Relaxed structures from a DFT study of Mo(NH3)F6 adsorbed on Mo/N-terminated β-Mo2N(001)

They can include metastable forms and reference structures, such as a clean host or a free molecule. Learned potentials proposed many of the starting structures, and made any amorphous part.

A slab (F6H3Mo73N37, net moment 2 μB), relaxed in rev-vdW-DF2 with the first 72 atoms held:
119
Lattice="12.0037 0 0 -3.0009 9.0027 0 0 0 27.5" pbc="T T F"
Mo 1.511 1.5 6
Mo 7.512 1.5 6
Mo -1.49 4.501 6
Mo 4.511 4.501 6
Mo 1.51 7.502 6
Mo 7.512 7.502 6
N 0.01 0 6.094
N 6.012 0 6.094
N 3.011 3.001 6.094
N 9.013 3.001 6.094
N 0.01 6.002 6.094
N 6.012 6.002 6.094
Mo 4.511 1.5 6.189
Mo 10.513 1.5 6.189
Mo 1.511 4.501 6.189
Mo 7.512 4.501 6.189
Mo -1.49 7.502 6.189
Mo 4.511 7.502 6.189
Mo 3.011 0 7.997
Mo 9.013 0 7.997
Mo 0.01 3.001 7.997
Mo 6.012 3.001 7.997
Mo 3.011 6.002 7.997
Mo 9.013 6.002 7.997
N 1.511 1.5 8.091
N 7.512 1.5 8.091
N -1.49 4.501 8.091
N 4.511 4.501 8.091
N 1.51 7.502 8.091
N 7.512 7.502 8.091
Mo 0.01 0 8.185
Mo 6.012 0 8.185
Mo 3.011 3.001 8.185
Mo 9.013 3.001 8.185
Mo 0.01 6.002 8.185
Mo 6.012 6.002 8.185
Mo 4.511 1.5 9.993
Mo 10.513 1.5 9.993
Mo 1.511 4.501 9.993
Mo 7.512 4.501 9.993
Mo -1.49 7.502 9.993
Mo 4.511 7.502 9.993
N 3.011 0 10.088
N 9.013 0 10.088
N 0.01 3.001 10.088
N 6.012 3.001 10.088
N 3.011 6.002 10.088
N 9.013 6.002 10.088
Mo 1.511 1.5 10.182
Mo 7.512 1.5 10.182
Mo -1.49 4.501 10.182
Mo 4.511 4.501 10.182
Mo 1.51 7.502 10.182
Mo 7.512 7.502 10.182
Mo 0.01 0 11.99
Mo 6.012 0 11.99
Mo 3.011 3.001 11.99
Mo 9.013 3.001 11.99
Mo 0.01 6.002 11.99
Mo 6.012 6.002 11.99
N 4.511 1.5 12.084
N 10.513 1.5 12.084
N 1.511 4.501 12.084
N 7.512 4.501 12.084
N -1.49 7.502 12.084
N 4.511 7.502 12.084
Mo 3.011 0 12.178
Mo 9.013 0 12.178
Mo 0.01 3.001 12.178
Mo 6.012 3.001 12.178
Mo 3.011 6.002 12.178
Mo 9.013 6.002 12.178
N 3.009 3.004 14.03
N 0.011 6 14.027
N 0.004 0.003 14.059
Mo 1.515 1.511 14.13
N 9.011 2.998 14.058
Mo -1.478 4.509 14.136
Mo 4.499 4.493 14.136
N 6.013 6.005 14.058
Mo 1.507 7.49 14.13
N 3.017 9 14.059
Mo 7.516 1.491 14.162
Mo 7.511 7.509 14.162
Mo 4.492 1.506 14.272
Mo 10.511 1.503 14.268
Mo 1.507 4.505 14.302
Mo 7.512 4.503 14.257
Mo -1.474 7.498 14.273
Mo 4.511 7.5 14.268
Mo 3.014 0.003 15.96
Mo 6.009 0.049 16.05
Mo 0.019 3.006 16.005
Mo 6.028 3.008 15.963
Mo 8.973 2.999 16.049
Mo 3.004 5.991 16.006
Mo 6.047 6.006 16.049
Mo 8.994 5.989 15.962
Mo 6.012 9.001 15.965
Mo 9.01 8.96 16.049
Mo 3.01 3.009 16.1
Mo -0.008 6.018 16.103
N 1.514 1.47 16.244
N 1.514 7.528 16.246
N 4.551 4.49 16.251
N 10.48 4.507 16.251
N 7.519 1.494 16.352
N 7.509 7.505 16.353
F 0.24 3.18 18.07
F 2.825 5.765 18.071
F 2.748 3.262 18.174
F 0.142 5.881 18.177
Mo 1.422 4.579 19.166
H 3.182 2.762 20.324
F -0.008 4.181 20.346
F 1.864 5.985 20.364
N 2.502 3.426 20.704
H 1.807 2.923 21.264
H 2.979 4.095 21.317

A slab (F6H3Mo73N37, net moment 2 μB), relaxed in rev-vdW-DF2 with the first 72 atoms held:
119
Lattice="12.0037 0 0 -3.0009 9.0027 0 0 0 27.5" pbc="T T F"
Mo 1.511 1.5 6
Mo 7.512 1.5 6
Mo -1.49 4.501 6
Mo 4.511 4.501 6
Mo 1.51 7.502 6
Mo 7.512 7.502 6
N 0.01 0 6.094
N 6.012 0 6.094
N 3.011 3.001 6.094
N 9.013 3.001 6.094
N 0.01 6.002 6.094
N 6.012 6.002 6.094
Mo 4.511 1.5 6.189
Mo 10.513 1.5 6.189
Mo 1.511 4.501 6.189
Mo 7.512 4.501 6.189
Mo -1.49 7.502 6.189
Mo 4.511 7.502 6.189
Mo 3.011 0 7.997
Mo 9.013 0 7.997
Mo 0.01 3.001 7.997
Mo 6.012 3.001 7.997
Mo 3.011 6.002 7.997
Mo 9.013 6.002 7.997
N 1.511 1.5 8.091
N 7.512 1.5 8.091
N -1.49 4.501 8.091
N 4.511 4.501 8.091
N 1.51 7.502 8.091
N 7.512 7.502 8.091
Mo 0.01 0 8.185
Mo 6.012 0 8.185
Mo 3.011 3.001 8.185
Mo 9.013 3.001 8.185
Mo 0.01 6.002 8.185
Mo 6.012 6.002 8.185
Mo 4.511 1.5 9.993
Mo 10.513 1.5 9.993
Mo 1.511 4.501 9.993
Mo 7.512 4.501 9.993
Mo -1.49 7.502 9.993
Mo 4.511 7.502 9.993
N 3.011 0 10.088
N 9.013 0 10.088
N 0.01 3.001 10.088
N 6.012 3.001 10.088
N 3.011 6.002 10.088
N 9.013 6.002 10.088
Mo 1.511 1.5 10.182
Mo 7.512 1.5 10.182
Mo -1.49 4.501 10.182
Mo 4.511 4.501 10.182
Mo 1.51 7.502 10.182
Mo 7.512 7.502 10.182
Mo 0.01 0 11.99
Mo 6.012 0 11.99
Mo 3.011 3.001 11.99
Mo 9.013 3.001 11.99
Mo 0.01 6.002 11.99
Mo 6.012 6.002 11.99
N 4.511 1.5 12.084
N 10.513 1.5 12.084
N 1.511 4.501 12.084
N 7.512 4.501 12.084
N -1.49 7.502 12.084
N 4.511 7.502 12.084
Mo 3.011 0 12.178
Mo 9.013 0 12.178
Mo 0.01 3.001 12.178
Mo 6.012 3.001 12.178
Mo 3.011 6.002 12.178
Mo 9.013 6.002 12.178
N 0.008 6.005 14.03
N -2.99 9.001 14.027
N 6.013 0.004 14.058
Mo 1.507 1.488 14.131
N 3.016 2.998 14.059
N 9.006 3.004 14.059
Mo -1.486 4.512 14.131
N 6.01 6 14.058
Mo 1.498 7.494 14.135
Mo 7.525 7.51 14.136
Mo 7.51 1.507 14.162
Mo 4.516 4.492 14.161
Mo 4.511 1.499 14.268
Mo 10.53 1.496 14.273
Mo 1.491 4.507 14.272
Mo 7.51 4.504 14.269
Mo -1.494 7.506 14.301
Mo 4.511 7.504 14.257
Mo 6.047 0.004 16.049
Mo 0.014 3.004 15.961
Mo 3.007 3.049 16.05
Mo 6.012 3 15.966
Mo 9.011 2.958 16.048
Mo 3.027 6.008 15.962
Mo 5.971 6 16.049
Mo 9.023 6.008 16.006
Mo 0.004 8.992 16.005
Mo 5.994 8.991 15.962
Mo 11.996 0.017 16.103
Mo 0.009 6.009 16.1
N 1.514 1.526 16.247
N -1.487 4.471 16.246
N 1.549 7.491 16.25
N 7.479 7.508 16.25
N 7.509 1.504 16.352
N 4.517 4.495 16.351
F 9.245 6.184 18.072
F -0.173 8.769 18.07
F -0.252 6.265 18.174
F -2.859 8.881 18.177
Mo -1.575 7.585 19.166
H 0.191 5.771 20.325
F 9.003 7.179 20.35
F -1.141 8.996 20.362
N -0.483 6.443 20.704
H -1.179 5.949 21.271
H 0.002 7.113 21.309

A slab (F6H3Mo73N37, net moment 2 μB), relaxed in rev-vdW-DF2 with the first 72 atoms held:
119
Lattice="12.0037 0 0 -3.0009 9.0027 0 0 0 27.5" pbc="T T F"
Mo 1.511 1.5 6
Mo 7.512 1.5 6
Mo -1.49 4.501 6
Mo 4.511 4.501 6
Mo 1.51 7.502 6
Mo 7.512 7.502 6
N 0.01 0 6.094
N 6.012 0 6.094
N 3.011 3.001 6.094
N 9.013 3.001 6.094
N 0.01 6.002 6.094
N 6.012 6.002 6.094
Mo 4.511 1.5 6.189
Mo 10.513 1.5 6.189
Mo 1.511 4.501 6.189
Mo 7.512 4.501 6.189
Mo -1.49 7.502 6.189
Mo 4.511 7.502 6.189
Mo 3.011 0 7.997
Mo 9.013 0 7.997
Mo 0.01 3.001 7.997
Mo 6.012 3.001 7.997
Mo 3.011 6.002 7.997
Mo 9.013 6.002 7.997
N 1.511 1.5 8.091
N 7.512 1.5 8.091
N -1.49 4.501 8.091
N 4.511 4.501 8.091
N 1.51 7.502 8.091
N 7.512 7.502 8.091
Mo 0.01 0 8.185
Mo 6.012 0 8.185
Mo 3.011 3.001 8.185
Mo 9.013 3.001 8.185
Mo 0.01 6.002 8.185
Mo 6.012 6.002 8.185
Mo 4.511 1.5 9.993
Mo 10.513 1.5 9.993
Mo 1.511 4.501 9.993
Mo 7.512 4.501 9.993
Mo -1.49 7.502 9.993
Mo 4.511 7.502 9.993
N 3.011 0 10.088
N 9.013 0 10.088
N 0.01 3.001 10.088
N 6.012 3.001 10.088
N 3.011 6.002 10.088
N 9.013 6.002 10.088
Mo 1.511 1.5 10.182
Mo 7.512 1.5 10.182
Mo -1.49 4.501 10.182
Mo 4.511 4.501 10.182
Mo 1.51 7.502 10.182
Mo 7.512 7.502 10.182
Mo 0.01 0 11.99
Mo 6.012 0 11.99
Mo 3.011 3.001 11.99
Mo 9.013 3.001 11.99
Mo 0.01 6.002 11.99
Mo 6.012 6.002 11.99
N 4.511 1.5 12.084
N 10.513 1.5 12.084
N 1.511 4.501 12.084
N 7.512 4.501 12.084
N -1.49 7.502 12.084
N 4.511 7.502 12.084
Mo 3.011 0 12.178
Mo 9.013 0 12.178
Mo 0.01 3.001 12.178
Mo 6.012 3.001 12.178
Mo 3.011 6.002 12.178
Mo 9.013 6.002 12.178
N 6.011 6.005 14.026
N 3.013 9.001 14.027
N 0.012 0.004 14.058
Mo 7.507 1.489 14.13
N 3.006 3.004 14.06
N 9.019 2.999 14.059
Mo 4.513 4.514 14.132
N 0.009 5.999 14.059
Mo 1.525 7.508 14.137
Mo 7.498 7.494 14.137
Mo 1.508 1.509 14.162
Mo -1.489 4.495 14.162
Mo 4.532 1.495 14.272
Mo 10.511 1.495 14.268
Mo 1.511 4.504 14.267
Mo 7.494 4.507 14.273
Mo -1.49 7.502 14.257
Mo 4.513 7.503 14.302
Mo 0.046 0.002 16.049
Mo 9.013 0.003 16.006
Mo 0.013 3.005 15.965
Mo 3.003 2.954 16.05
Mo 6.013 3.001 15.959
Mo 9.013 3.044 16.049
Mo 3.027 6.016 16.009
Mo 9.033 6.017 15.962
Mo -0.007 8.993 15.961
Mo -0.026 5.99 16.051
Mo 6.015 5.994 16.105
Mo 2.999 8.998 16.106
N 7.509 1.525 16.244
N 4.505 4.469 16.245
N 1.471 7.504 16.251
N 7.543 7.493 16.251
N 1.502 1.5 16.353
N -1.49 4.494 16.352
F 5.808 6.141 18.146
F 3.305 6.295 18.114
F 3.165 8.791 18.144
F 5.853 8.855 18.104
Mo 4.61 7.584 19.172
H 2.848 5.75 20.269
F 6.045 7.22 20.354
F 4.172 8.977 20.384
N 3.531 6.394 20.677
H 4.219 5.864 21.221
H 3.056 7.044 21.312

A slab (F6H3Mo73N37, net moment 2 μB), relaxed in rev-vdW-DF2 with the first 72 atoms held:
119
Lattice="12.0037 0 0 -3.0009 9.0027 0 0 0 27.5" pbc="T T F"
Mo 1.511 1.5 6
Mo 7.512 1.5 6
Mo -1.49 4.501 6
Mo 4.511 4.501 6
Mo 1.51 7.502 6
Mo 7.512 7.502 6
N 0.01 0 6.094
N 6.012 0 6.094
N 3.011 3.001 6.094
N 9.013 3.001 6.094
N 0.01 6.002 6.094
N 6.012 6.002 6.094
Mo 4.511 1.5 6.189
Mo 10.513 1.5 6.189
Mo 1.511 4.501 6.189
Mo 7.512 4.501 6.189
Mo -1.49 7.502 6.189
Mo 4.511 7.502 6.189
Mo 3.011 0 7.997
Mo 9.013 0 7.997
Mo 0.01 3.001 7.997
Mo 6.012 3.001 7.997
Mo 3.011 6.002 7.997
Mo 9.013 6.002 7.997
N 1.511 1.5 8.091
N 7.512 1.5 8.091
N -1.49 4.501 8.091
N 4.511 4.501 8.091
N 1.51 7.502 8.091
N 7.512 7.502 8.091
Mo 0.01 0 8.185
Mo 6.012 0 8.185
Mo 3.011 3.001 8.185
Mo 9.013 3.001 8.185
Mo 0.01 6.002 8.185
Mo 6.012 6.002 8.185
Mo 4.511 1.5 9.993
Mo 10.513 1.5 9.993
Mo 1.511 4.501 9.993
Mo 7.512 4.501 9.993
Mo -1.49 7.502 9.993
Mo 4.511 7.502 9.993
N 3.011 0 10.088
N 9.013 0 10.088
N 0.01 3.001 10.088
N 6.012 3.001 10.088
N 3.011 6.002 10.088
N 9.013 6.002 10.088
Mo 1.511 1.5 10.182
Mo 7.512 1.5 10.182
Mo -1.49 4.501 10.182
Mo 4.511 4.501 10.182
Mo 1.51 7.502 10.182
Mo 7.512 7.502 10.182
Mo 0.01 0 11.99
Mo 6.012 0 11.99
Mo 3.011 3.001 11.99
Mo 9.013 3.001 11.99
Mo 0.01 6.002 11.99
Mo 6.012 6.002 11.99
N 4.511 1.5 12.084
N 10.513 1.5 12.084
N 1.511 4.501 12.084
N 7.512 4.501 12.084
N -1.49 7.502 12.084
N 4.511 7.502 12.084
Mo 3.011 0 12.178
Mo 9.013 0 12.178
Mo 0.01 3.001 12.178
Mo 6.012 3.001 12.178
Mo 3.011 6.002 12.178
Mo 9.013 6.002 12.178
N 6.015 0.002 14.028
N 0.007 6 14.028
Mo 1.508 7.505 14.012
N 3.013 3.001 14.062
N 9.014 3 14.073
N 6.011 6.002 14.066
N -2.989 9 14.064
Mo 1.505 1.51 14.158
Mo 7.495 1.484 14.169
Mo -1.477 4.521 14.169
Mo 4.516 4.494 14.165
Mo 7.512 7.502 14.168
Mo 4.522 1.49 14.284
Mo 10.516 1.502 14.266
Mo 1.503 4.508 14.282
Mo 7.512 4.496 14.268
Mo -1.477 7.493 14.276
Mo 4.503 7.508 14.275
Mo 9.041 0.007 15.967
Mo 0.001 2.972 15.971
Mo 6.02 3.028 15.976
Mo 2.997 6.02 15.977
Mo 8.988 5.994 15.969
Mo 0.019 8.993 15.977
Mo 6.066 0.034 16.094
Mo 3.013 2.998 16.05
Mo 9.015 2.997 16.063
Mo -0.02 5.943 16.094
Mo 6.027 6 16.056
N 1.505 7.507 16.062
Mo -2.999 8.997 16.054
N 1.499 1.509 16.319
N 7.539 1.52 16.333
N 4.516 4.497 16.331
N 10.486 4.481 16.333
N 7.513 7.502 16.352
F 0.251 6.1 18.124
F 2.76 6.261 18.102
F 0.203 8.813 18.083
F 2.908 8.766 18.123
Mo 1.457 7.551 19.158
H 3.24 5.743 20.263
F 0.031 7.165 20.345
F 1.87 8.962 20.359
N 2.563 6.396 20.666
H 1.884 5.876 21.232
H 3.047 7.056 21.283

A slab (F6H3Mo73N37, net moment 2 μB), relaxed in rev-vdW-DF2 with the first 72 atoms held:
119
Lattice="12.0037 0 0 -3.0009 9.0027 0 0 0 27.5" pbc="T T F"
Mo 1.511 1.5 6
Mo 7.512 1.5 6
Mo -1.49 4.501 6
Mo 4.511 4.501 6
Mo 1.51 7.502 6
Mo 7.512 7.502 6
N 0.01 0 6.094
N 6.012 0 6.094
N 3.011 3.001 6.094
N 9.013 3.001 6.094
N 0.01 6.002 6.094
N 6.012 6.002 6.094
Mo 4.511 1.5 6.189
Mo 10.513 1.5 6.189
Mo 1.511 4.501 6.189
Mo 7.512 4.501 6.189
Mo -1.49 7.502 6.189
Mo 4.511 7.502 6.189
Mo 3.011 0 7.997
Mo 9.013 0 7.997
Mo 0.01 3.001 7.997
Mo 6.012 3.001 7.997
Mo 3.011 6.002 7.997
Mo 9.013 6.002 7.997
N 1.511 1.5 8.091
N 7.512 1.5 8.091
N -1.49 4.501 8.091
N 4.511 4.501 8.091
N 1.51 7.502 8.091
N 7.512 7.502 8.091
Mo 0.01 0 8.185
Mo 6.012 0 8.185
Mo 3.011 3.001 8.185
Mo 9.013 3.001 8.185
Mo 0.01 6.002 8.185
Mo 6.012 6.002 8.185
Mo 4.511 1.5 9.993
Mo 10.513 1.5 9.993
Mo 1.511 4.501 9.993
Mo 7.512 4.501 9.993
Mo -1.49 7.502 9.993
Mo 4.511 7.502 9.993
N 3.011 0 10.088
N 9.013 0 10.088
N 0.01 3.001 10.088
N 6.012 3.001 10.088
N 3.011 6.002 10.088
N 9.013 6.002 10.088
Mo 1.511 1.5 10.182
Mo 7.512 1.5 10.182
Mo -1.49 4.501 10.182
Mo 4.511 4.501 10.182
Mo 1.51 7.502 10.182
Mo 7.512 7.502 10.182
Mo 0.01 0 11.99
Mo 6.012 0 11.99
Mo 3.011 3.001 11.99
Mo 9.013 3.001 11.99
Mo 0.01 6.002 11.99
Mo 6.012 6.002 11.99
N 4.511 1.5 12.084
N 10.513 1.5 12.084
N 1.511 4.501 12.084
N 7.512 4.501 12.084
N -1.49 7.502 12.084
N 4.511 7.502 12.084
Mo 3.011 0 12.178
Mo 9.013 0 12.178
Mo 0.01 3.001 12.178
Mo 6.012 3.001 12.178
Mo 3.011 6.002 12.178
Mo 9.013 6.002 12.178
N 6.01 0.003 14.03
N 3.012 2.999 14.027
Mo 1.523 1.508 14.136
Mo 7.5 1.492 14.136
N 9.014 3.005 14.058
Mo 4.508 4.489 14.13
N 0.004 6.005 14.059
N 6.017 5.999 14.059
Mo 1.515 7.513 14.13
N -2.993 9 14.058
Mo -1.492 4.508 14.162
Mo 7.516 7.493 14.162
Mo 4.507 1.504 14.301
Mo 10.513 1.502 14.257
Mo 1.527 4.497 14.273
Mo 7.513 4.499 14.268
Mo -1.492 7.505 14.268
Mo 4.492 7.508 14.273
Mo 3.021 0.006 16.005
Mo 9.03 0.007 15.963
Mo -0.008 2.988 15.962
Mo 6.005 2.99 16.005
Mo 9.048 3.006 16.049
Mo 0.008 5.958 16.049
Mo 3.015 6.004 15.96
Mo 9.014 6 15.966
Mo 6.009 6.051 16.049
Mo 8.972 9 16.049
Mo 6.012 0.006 16.1
Mo 2.992 3.017 16.103
N 4.515 4.527 16.245
N 1.514 7.471 16.245
N 1.476 1.506 16.251
N 7.552 1.489 16.25
N -1.494 4.505 16.353
N 7.519 7.496 16.353
F 3.242 0.182 18.07
F 5.829 2.766 18.07
F 5.749 0.262 18.175
F 3.14 2.879 18.177
Mo 4.426 1.581 19.166
H 3.12 8.708 20.329
F 3.003 1.17 20.352
F 4.858 2.994 20.359
N 5.526 0.449 20.704
H 6.096 1.109 21.242
H 4.827 0.045 21.337
